Relaxed point defects in Ti4N5 (I4/m)

Each is one defect in a periodic cell, named by the atoms that it adds and removes. Nearby atoms may have rearranged, and its site needn't be the most stable one. Unless it was free, the lattice is the bulk crystal's, which may come from another functional.

Ta in place of one Ti atom (N40TaTi31), relaxed in r2SCAN:
72
Lattice="-6.6548 6.6548 0 -6.6548 -6.6548 0 6.6548 0 8.2663" pbc="T T T"
Ta -5.977 -4.782 0
N -7.922 -4.046 0
N -5.422 -2.614 0
Ti -7.347 -1.897 0
N -9.27 -1.233 0
N -2.607 -1.239 0
Ti -11.302 -0.737 0
Ti -4.743 -0.695 0
N -6.654 -0.006 0
Ti -8.572 0.701 0
Ti -2.024 0.698 0
N -10.677 1.235 0
N -4.043 1.235 0
Ti -5.959 1.939 0
N -7.893 2.61 0
N -5.408 4.044 0
Ti -7.337 4.74 0
N -6.652 6.651 0
Ti -3.981 -5.24 2.108
N -5.925 -4.572 2.07
N -3.325 -3.326 2.077
Ti -5.252 -2.629 2.081
N -7.378 -2.094 2.068
N -0.719 -2.086 2.063
Ti -9.288 -1.383 2.08
Ti -2.639 -1.414 2.072
N -4.568 -0.72 2.068
N -8.735 0.723 2.069
N -2.099 0.724 2.067
Ti -4.039 1.371 2.074
N -5.942 2.087 2.069
Ti -8.028 2.638 2.064
Ti -1.467 2.659 2.082
N -3.329 3.33 2.077
Ti -5.249 4.016 2.072
N -4.557 5.93 2.07
N -4.048 -5.415 4.131
N -1.238 -4.047 4.14
N -5.417 -2.608 4.133
Ti -7.341 -1.924 4.132
Ti -0.686 -1.924 4.134
N -2.602 -1.235 4.129
Ti -4.732 -0.688 4.142
Ti 1.923 -0.688 4.124
N -6.654 0.001 4.139
N 0.001 0.001 4.128
Ti -8.565 0.685 4.145
Ti -1.91 0.685 4.122
N -4.048 1.24 4.135
Ti -5.968 1.933 4.129
Ti 0.687 1.933 4.137
N -1.238 2.607 4.126
N -5.417 4.047 4.133
N -2.602 5.419 4.137
N -2.099 -5.931 6.199
Ti -1.467 -3.995 6.184
N -3.329 -3.325 6.189
Ti -5.249 -2.639 6.194
Ti 1.403 -2.629 6.186
N -0.723 -2.094 6.199
Ti -2.633 -1.383 6.187
N -4.557 -0.725 6.196
N 2.087 -0.72 6.198
N -2.08 0.723 6.197
Ti -3.981 1.415 6.158
Ti 2.616 1.371 6.192
N -5.925 2.083 6.196
N 0.713 2.087 6.197
Ti -1.373 2.638 6.202
N -3.325 3.329 6.189
N -0.719 4.569 6.203
Ti -2.639 5.241 6.194

Ta in place of one N atom (N39TaTi32), relaxed in r2SCAN:
72
Lattice="-6.6548 6.6548 0 -6.6548 -6.6548 0 6.6548 0 8.2663" pbc="T T T"
Ti -3.937 -5.174 2.049
N -5.982 -4.659 2.031
N -3.324 -3.326 2.044
N -7.372 -2.078 2.042
N -0.666 -1.991 2.031
Ti -2.711 -1.477 2.049
N -4.571 -0.718 2.042
N -8.731 0.721 2.042
N -1.99 0.672 2.032
Ti -4.005 1.336 2.05
N -5.931 2.082 2.042
Ti -1.476 2.717 2.048
N -3.324 3.33 2.044
Ti -5.173 3.942 2.048
N -4.658 5.987 2.031
Ti -5.315 -2.646 2.05
Ti -9.299 -1.332 2.05
Ta 0.004 0.002 2.067
Ti -7.987 2.65 2.05
N -4.029 -5.4 4.094
N -1.227 -4.029 4.124
N -5.421 -2.622 4.124
Ti -7.37 -1.901 4.107
N -2.619 -1.251 4.094
Ti -4.749 -0.716 4.108
N -6.651 0.002 4.101
N 0.004 0.002 4.074
Ti -8.555 0.72 4.108
N -4.027 1.232 4.124
Ti -5.934 1.905 4.108
N -1.249 2.625 4.094
N -5.399 4.034 4.094
N -2.621 5.426 4.124
Ti -0.718 -2.036 4.16
Ti 2.041 -0.719 4.16
Ti -2.034 0.723 4.16
Ti 0.725 2.039 4.16
N -2.075 -5.936 6.184
Ti -1.393 -4.013 6.172
N -3.324 -3.325 6.168
Ti -5.255 -2.638 6.172
Ti 1.423 -2.63 6.152
N -0.707 -2.081 6.175
Ti -2.629 -1.418 6.152
N -4.572 -0.715 6.184
N 2.086 -0.709 6.175
N -2.079 0.713 6.175
Ti -4.011 1.4 6.173
Ti 2.635 1.421 6.153
N -5.935 2.081 6.184
N 0.714 2.084 6.175
Ti -1.415 2.634 6.152
N -3.324 3.33 6.169
N -0.713 4.578 6.184
Ti -2.636 5.26 6.172
Ti 0.765 -4.51 8.179
N -1.218 -4.074 8.235
N 1.251 -2.623 8.242
Ti -0.702 -1.888 8.229
N -2.622 -1.246 8.241
N 4.079 -1.22 8.235
Ti -4.509 -0.76 8.178
Ti 1.893 -0.703 8.23
N 0.004 0.002 8.237
Ti -1.886 0.707 8.229
Ti 4.516 0.763 8.179
N -4.072 1.224 8.234
N 2.629 1.25 8.242
Ti 0.709 1.891 8.229
N -1.244 2.627 8.242
N 1.225 4.078 8.235
Ti -0.758 4.514 8.179
